Relaxed surfaces of Sr2Ga3O7 (R3)

Miller indices refer to the conventional cell with roughly a = 13.1 Å, c = 8.1 Å. A slab's termination, or an adsorbate's site, needn't be the most stable one. Unless it was free, the lattice is the bulk crystal's, which may come from another functional.

A (10-11) slab (12 Ga, 28 O and 8 Sr atoms), relaxed in r2SCAN with the first 19 atoms held:
48
Lattice="8.0374 0 0 -2.6508 7.5877 0 0 0 27.2448" pbc="T T F"
Ga 3.123 1.626 11.026
O 6.721 3.286 11.009
Ga 0.485 3.649 11.135
O 4.155 5.853 11.723
O 3.996 1.821 12.629
Sr 1.984 6.615 12.607
O 0.886 4.456 12.743
Sr 5.244 3.934 12.821
O 4.659 6.563 12.939
Ga 3.237 1.631 14.305
Ga 0.635 3.671 14.389
O 1.473 2.033 14.539
O 6.888 3.27 14.513
O 0.816 7.432 14.6
Sr 0.085 0.12 14.901
O 4.175 2.884 15.263
O 1.264 4.754 15.742
Ga 5.892 2.679 15.923
Ga 0.605 6.431 16.12
O 6.203 3.455 7.994
O 3.844 5.466 8.007
O 1.336 7.13 7.982
Ga 5.61 5.093 8.25
Sr 2.394 3.443 8.442
Ga 3.046 7.055 8.416
O -1.505 6.47 8.862
O 6.549 0.729 9.344
Ga 0.289 6.419 9.306
Ga 5.941 2.476 9.542
O 4.114 2.533 9.763
O 1.019 4.804 9.753
O 1.432 2.185 10.537
Sr 0.277 0.008 10.923
O 0.261 7.383 10.882
O 6.401 0.965 16.221
O -1.216 6.454 16.359
Sr 3.004 3.891 17.325
O 5.778 3.707 17.416
O 4.2 6.039 17.591
O 1.494 7.081 17.558
Ga 5.921 0.038 17.803
Ga 5.967 5.548 17.756
O 1.416 2.006 18.038
Sr -0.646 2.998 19.147
Sr 2.641 0.201 19.212
O 5.994 1.084 19.248
O -1.009 5.596 19.212
O 1.903 2.643 19.285

A (10-11) slab (12 Ga, 28 O and 8 Sr atoms), relaxed in r2SCAN with the first 17 atoms held:
48
Lattice="8.0374 0 0 -2.6508 7.5877 0 0 0 28.0229" pbc="T T F"
O 6.566 0.9 11.719
Ga 0.505 6.413 11.901
Ga 5.907 2.577 12.097
O 4.084 2.583 12.39
O 1.092 4.75 12.365
Sr -2.447 7.508 13.175
O 1.361 2.065 13.43
O 0.401 7.371 13.462
Ga 3.123 1.626 13.609
O 6.721 3.286 13.591
Ga 0.485 3.649 13.718
O 4.155 5.853 14.305
O 3.996 1.821 15.211
Sr 1.984 6.615 15.19
O 0.886 4.456 15.326
Sr 5.244 3.934 15.404
O 4.659 6.563 15.522
O 1.375 1.841 8.148
Sr -0.851 2.857 8.737
O -0.836 5.412 8.666
Sr 3.015 0.04 8.761
O 5.541 1.023 8.806
O 1.7 2.315 9.42
Ga 6.082 5.504 10.084
O 4.306 5.989 10.113
Ga 3.313 7.55 10.199
O 1.682 6.707 10.564
O 5.963 3.718 10.665
Sr 2.912 4.118 10.776
O -1.2 6.675 11.316
Ga 3.228 1.652 16.844
Ga 0.64 3.808 16.996
O 0.321 7.429 17.055
Sr 0.253 0.292 17.215
O -1.087 3.25 17.169
O 1.615 2.299 17.493
O 4.284 2.798 17.818
O 1.216 4.944 18.37
Ga 5.964 2.649 18.571
Ga 0.308 6.516 18.666
O 6.559 0.915 18.877
O -1.512 6.401 18.983
Sr 2.832 3.518 19.536
Ga 2.933 7.29 19.753
O 1.188 7.526 19.934
O 5.573 3.573 20.118
Ga 5.58 5.375 20.114
O 3.77 5.766 20.211

A (10-11) slab (12 Ga, 28 O and 8 Sr atoms), relaxed in r2SCAN with the first 17 atoms held:
48
Lattice="8.0374 0 0 -2.6508 7.5877 0 0 0 28.0229" pbc="T T F"
O 6.566 0.9 11.719
Ga 0.505 6.413 11.901
Ga 5.907 2.577 12.097
O 4.084 2.583 12.39
O 1.092 4.75 12.365
Sr -2.447 7.508 13.175
O 1.361 2.065 13.43
O 0.401 7.371 13.462
Ga 3.123 1.626 13.609
O 6.721 3.286 13.591
Ga 0.485 3.649 13.718
O 4.155 5.853 14.305
O 3.996 1.821 15.211
Sr 1.984 6.615 15.19
O 0.886 4.456 15.326
Sr 5.244 3.934 15.404
O 4.659 6.563 15.522
O 1.377 1.845 8.151
Sr -0.856 2.858 8.737
O -0.84 5.409 8.66
Sr 3.01 0.032 8.769
O 5.54 1.021 8.806
O 1.694 2.312 9.423
Ga 6.081 5.504 10.083
O 4.307 5.989 10.111
Ga 3.314 7.55 10.202
O 1.684 6.703 10.563
O 5.963 3.718 10.663
Sr 2.913 4.121 10.787
O -1.195 6.684 11.303
Ga 3.224 1.652 16.845
Ga 0.646 3.811 17
O 0.325 7.429 17.054
Sr 0.263 0.268 17.238
O -1.092 3.291 17.175
O 1.607 2.292 17.485
O 4.285 2.803 17.802
O 1.244 4.953 18.356
Ga 5.962 2.676 18.57
Ga 0.316 6.513 18.667
O 6.564 0.942 18.871
O -1.498 6.374 18.981
Sr 2.871 3.553 19.54
Ga 2.947 7.31 19.748
O 1.201 7.534 19.922
O 5.536 3.587 20.11
Ga 5.615 5.399 20.195
O 3.788 5.796 20.202

A (11-20) slab (12 Ga, 28 O and 8 Sr atoms), relaxed in r2SCAN with the first 19 atoms held:
48
Lattice="8.0374 0 0 2.7358 7.6473 0 0 0 26.9864" pbc="T T F"
O 5.703 4.005 10.911
Ga 3.152 0.248 11.041
Ga 5.807 2.173 10.951
Sr 7.286 5.116 12.434
Sr 0 0 12.646
O 6.393 1.737 12.622
O 1.42 3.968 12.646
O 1.924 5.377 12.646
O 6.117 7.249 12.733
Ga 5.786 2.35 14.254
Ga 3.171 0.41 14.364
O 6.187 4.146 14.367
O 1.348 0.666 14.506
O 3.986 2.058 14.504
Sr 2.509 3.95 14.858
O 6.662 1.303 15.477
O 6.566 6.886 15.622
Ga 8.425 1.237 15.947
Ga 5.936 5.172 15.875
O 0.901 0.413 7.835
O 6.662 4.503 7.903
O 9.279 6.068 7.869
Ga 8.408 4.494 8.203
Ga 3.007 6.441 8.164
Sr 5.029 0.347 8.383
O 3.881 5.156 9.02
O 1.219 3.217 9.109
Ga 0.588 1.482 9.312
Ga 5.692 5.038 9.364
O 6.813 1.325 9.638
O 6.575 6.568 9.91
O 4.133 1.658 10.34
O 1.414 0.776 10.793
Sr 2.932 3.759 10.866
O 4.118 5.181 16.102
O 1.231 2.761 16.462
O 6.873 4.575 17.303
Sr 8.312 7.573 17.29
O 0.265 0.13 17.397
O 9.608 5.416 17.462
Ga 3.352 5.938 17.635
Ga 8.56 3.925 17.75
O 4.083 1.958 18.056
Sr 1.846 1.107 18.955
O 4.462 5.86 19.045
Sr 5.637 3.688 19.123
O 8.235 2.939 19.226
O 4.494 1.29 19.27

A (01-12) slab (18 Ga, 42 O and 12 Sr atoms), relaxed in r2SCAN with the first 26 atoms held:
72
Lattice="8.0374 0 0 0 13.1077 0 0 0 26.5277" pbc="T T F"
O 3.996 9.168 11.18
O 3.915 3.578 11.524
O 3.467 6.468 11.887
Sr 5.591 1.999 12.288
Sr 0.085 6.554 12.286
O 4.155 0 12.43
Sr 5.244 10.896 12.412
O 0.401 1.735 12.466
Ga 3.237 8.159 12.533
O 0.886 11.387 12.607
Ga 3.256 4.836 12.696
O 1.473 8.389 12.937
O 1.433 4.695 12.951
Ga 0.472 3.253 13.522
O 6.888 9.471 13.538
Sr 1.984 0.212 13.578
O 6.747 3.723 13.589
Ga 0.635 9.879 13.633
O 4.659 0 13.839
O 6.478 6.578 14.022
O 4.175 8.758 13.992
O 4.071 4.696 14.343
Ga 5.892 8.249 14.459
Ga 5.871 4.946 14.635
O 1.345 2.614 15.004
O 1.264 10.132 15.347
O 5.805 12.641 8.012
Sr 0.139 8.631 8.43
O 6.005 9.327 8.513
O 7.302 6.358 8.582
Sr 2.788 12.985 8.564
O 3.786 4.861 8.863
O 2.558 7.948 8.906
Ga 5.675 11.01 8.988
Ga 5.873 0.912 9.108
Sr 1.561 5.565 9.083
O 3.837 11.082 9.226
O 4.209 1.65 9.266
Sr 4.901 7.007 9.452
O 1.629 3.051 9.722
Ga 3.515 3.322 9.749
Ga 2.903 9.565 9.729
O 1.194 10.347 9.734
O 7.554 6.751 9.997
O 6.885 1.926 10.134
O 1.213 0.085 10.277
O 6.61 11.632 10.548
Ga 0.637 1.8 10.604
Ga 0.414 11.597 10.817
O 0.437 12.998 15.6
O 1.383 6.623 15.913
Sr 5.801 12.88 15.882
Sr 2.995 8.46 16.127
Sr 2.468 4.521 16.151
Ga 0.534 1.57 16.311
O 5.678 8.214 16.275
O 6.283 4.839 16.468
Ga 0.5 11.321 16.507
O 6.785 1.812 16.74
O 6.768 11.026 16.783
Ga 5.834 3.246 17.052
O 1.931 6.544 17.329
Sr 7.502 6.88 17.437
O 4.159 3.071 17.616
Ga 5.997 9.548 17.594
O 4.054 0.05 17.712
O 4.177 10.115 17.682
Ga 3.173 1.583 17.846
O 1.507 2.101 17.771
Ga 3.211 11.532 17.951
O 1.482 11.677 18.007
O 6.951 8.661 18.76

A (21-31) slab (18 Ga, 42 O and 12 Sr atoms), relaxed in r2SCAN with the first 26 atoms held:
72
Lattice="8.0374 0 0 0.0849 13.2112 0 0 0 26.6455" pbc="T T F"
O 6.478 8.229 11.358
O 6.647 0.475 11.494
Ga 3.285 2.957 12.093
Ga 3.256 6.213 12.213
O 1.501 2.672 12.401
O 1.433 6.365 12.463
O 1.505 10.154 12.487
O 3.915 4.571 12.723
Sr 7.371 11.256 12.871
Ga 5.887 1.149 13.04
O 4.124 1.614 13.042
Ga 5.871 7.952 13.079
O 6.826 2.713 13.244
O 4.071 7.574 13.152
O 2.009 11.377 13.185
O 6.747 6.436 13.622
Ga 0.505 2.865 13.918
Ga 0.472 6.145 13.997
O 6.272 9.455 14.069
O 6.202 12.96 14.189
Sr 2.736 0.138 14.312
Sr 2.593 9.041 14.398
Sr 5.591 4.451 14.474
O 0.401 4.476 14.792
O 1.092 1.657 15.152
O 1.345 7.115 15.287
O 4.184 6.649 7.813
O 6.89 9.606 8.658
O 6.777 13.096 8.699
Ga 0.588 9.595 8.753
Ga 0.447 12.773 8.865
Ga 3.339 7.572 9.04
O 1.514 8.142 9.009
O 1.355 11.248 9.014
Sr 4.771 4.847 9.077
O 1.289 1.063 9.241
O 7.259 4.543 9.313
Ga 3 1.239 9.708
O 4.066 9.127 9.723
O 4.026 12.992 9.929
Ga 5.813 9.371 10.101
O 3.577 2.815 10.245
Ga 5.828 12.7 10.206
O 3.21 6.252 10.395
Sr 0.16 6.561 10.444
Sr 7.737 2.628 10.689
O 6.624 4.717 10.682
Sr 3.095 10.893 10.818
O 5.736 11.05 11.004
Ga 5.976 9.706 15.864
Ga 6.029 12.919 16.004
O 4.176 9.757 16.194
O 4.204 13.118 16.338
O 6.723 11.303 16.442
O 4.349 3.715 16.582
Sr 1.815 4.648 16.845
Ga 0.56 1.318 16.876
Ga 0.564 7.659 16.87
O 6.754 1.005 16.978
O 5.098 4.948 16.974
O 6.971 8.611 16.972
O 1.662 9.115 17.169
O 1.448 12.892 17.244
Ga 3.147 12.298 17.482
O 0.636 2.831 17.855
Sr 6.315 3.103 17.947
O 0.24 6.198 17.884
Ga 3.395 9.313 17.858
Sr 0.324 10.81 18.038
Sr 5.877 6.841 18.161
O 3.025 11.009 18.658
O 4.136 8.085 18.855

A (3-1-21) slab (18 Ga, 42 O and 12 Sr atoms), relaxed in r2SCAN with the first 26 atoms held:
72
Lattice="8.0374 0 0 -0.0849 13.2112 0 0 0 26.7308" pbc="T T F"
O 1.094 12.328 11.443
O 1.007 5.076 11.494
Ga 5.803 7.153 12.128
Ga 5.689 10.432 12.153
O 6.562 8.827 12.333
O 4.039 6.916 12.528
O 4.071 3.126 12.58
O 3.927 10.607 12.593
O 6.65 11.642 13.121
Ga 0.435 11.934 13.117
Ga 0.42 5.525 13.161
O 4.574 1.903 13.278
Sr 1.899 2.234 13.334
O 6.741 6.183 13.372
O 1.416 6.93 13.765
O 1.25 10.434 13.813
O 0.731 0.235 14.132
O 0.316 3.955 14.105
Sr 5.506 4.241 14.245
Ga 3.201 7.05 14.167
Ga 3.051 10.305 14.175
Sr 7.81 8.616 14.444
Sr 5.302 13.142 14.405
O 3.451 8.689 14.967
O 3.83 5.688 15.237
O 3.658 11.647 15.287
O 6.949 11.025 8.106
Ga 3.03 0.631 8.615
O 1.327 0.351 8.703
O 3.765 2.301 8.712
Ga 2.837 3.808 8.825
O 1.133 4.159 8.811
Ga 5.95 11.954 9.2
O 4.164 12.722 9.197
O 3.902 5.184 9.291
O 1.776 8.792 9.356
Sr 7.304 9.125 9.41
Ga 5.601 5.218 9.843
O 6.74 0.186 10.158
O 6.526 3.764 10.231
Ga 0.485 0.407 10.338
O 6.103 6.843 10.308
Ga 0.348 3.725 10.422
O 5.425 10.554 10.355
Sr 2.811 10.806 10.41
Sr 2.417 6.887 10.682
Sr 5.193 1.772 10.753
O 1.27 8.952 10.779
O 0.812 2.098 11.125
Ga 0.451 0.599 15.918
Ga 0.492 3.932 15.98
O 1.277 2.27 16.189
O 6.697 9.789 16.276
O 6.71 0.48 16.387
O 6.724 3.973 16.442
O 1.358 5.264 16.891
Ga 3.247 5.377 16.939
O 7.329 8.655 17.023
Ga 2.929 11.756 16.966
Sr 4.594 8.875 17.104
O 1.384 12.835 17.112
O 3.932 3.724 17.395
Ga 5.653 3.189 17.596
O 2.455 10.097 17.647
Sr 1.359 7.646 17.74
O 4.035 13.021 17.706
O 3.523 6.883 17.909
Sr 0.03 10.971 17.886
Ga 5.898 0.148 18.123
Sr 2.761 1.667 18.082
O 5.58 1.893 18.765
O 6.62 12.157 19.109

A (10-10) slab (18 Ga, 42 O and 12 Sr atoms), relaxed in r2SCAN with the first 26 atoms held:
72
Lattice="8.1219 0 0 0 13.1077 0 0 0 26.6024" pbc="T T F"
O 3.471 2.831 11.335
O 3.471 10.191 11.484
Ga 6.869 8.271 12.132
Ga 6.709 4.948 12.169
O 0.573 8.411 12.344
O 0.277 4.349 12.561
O 6.179 6.64 12.603
Ga 4.002 3.3 13.017
O 0.296 0 13.068
Sr 2.708 0 13.068
O 6.922 0 13.068
O 5.988 9.529 13.147
Ga 4.162 9.783 13.132
O 5.692 3.94 13.339
O 2.984 4.819 13.305
O 3.28 8.275 13.714
Ga 1.454 8.161 13.941
Ga 1.295 4.859 14.02
O 3.789 1.859 14.114
Sr 7.271 2.211 14.1
O 3.789 11.273 14.156
Sr 4.564 6.341 14.421
Sr 7.271 11.109 14.468
O 1.081 6.529 14.719
O 0.764 9.384 15.119
O 0.764 3.637 15.268
O 5.871 4.368 7.845
O 3.206 1.582 8.585
Ga 1.475 1.583 8.713
Ga 1.552 11.478 8.738
O 3.206 10.931 8.785
O 0.701 13.026 8.865
O 0.503 10.043 9.034
Ga 6.709 3.478 9.099
Sr 5.24 6.216 9.092
O 0.421 2.889 9.196
O 2.727 6.443 9.24
Ga 6.942 9.863 9.595
O 5.97 11.306 9.818
O 5.957 1.973 9.91
Ga 4.188 1.659 10.122
O 6.53 8.294 10.256
Ga 4.175 11.399 10.283
O 6.823 4.856 10.377
Sr 2.121 8.465 10.418
Sr 1.777 4.572 10.629
O 3.333 6.432 10.632
Sr 7.095 0.154 10.695
O 4.05 13.085 10.982
Ga 4.162 1.575 15.902
Ga 3.757 11.548 15.952
O 3.087 0.113 16.154
O 5.988 1.069 16.283
O 5.681 7.243 16.629
O 5.433 11.126 16.57
O 8.121 11.515 16.831
O 3.369 2.832 16.921
Ga 1.563 3.386 16.911
O 4.453 6.421 16.904
Ga 1.027 9.894 16.851
Sr 0.171 6.478 17.01
O 2.686 10.711 17.183
Ga 6.494 12.418 17.249
O 0.572 1.947 17.485
Sr 3.827 8.605 17.541
O 1.315 8.415 17.836
Ga 6.901 1.97 17.937
O 1.718 4.9 17.879
Sr 1.516 12.993 17.977
Sr 4.12 4.539 18.343
O 6.139 3.463 18.407
O 6.926 0.246 18.714
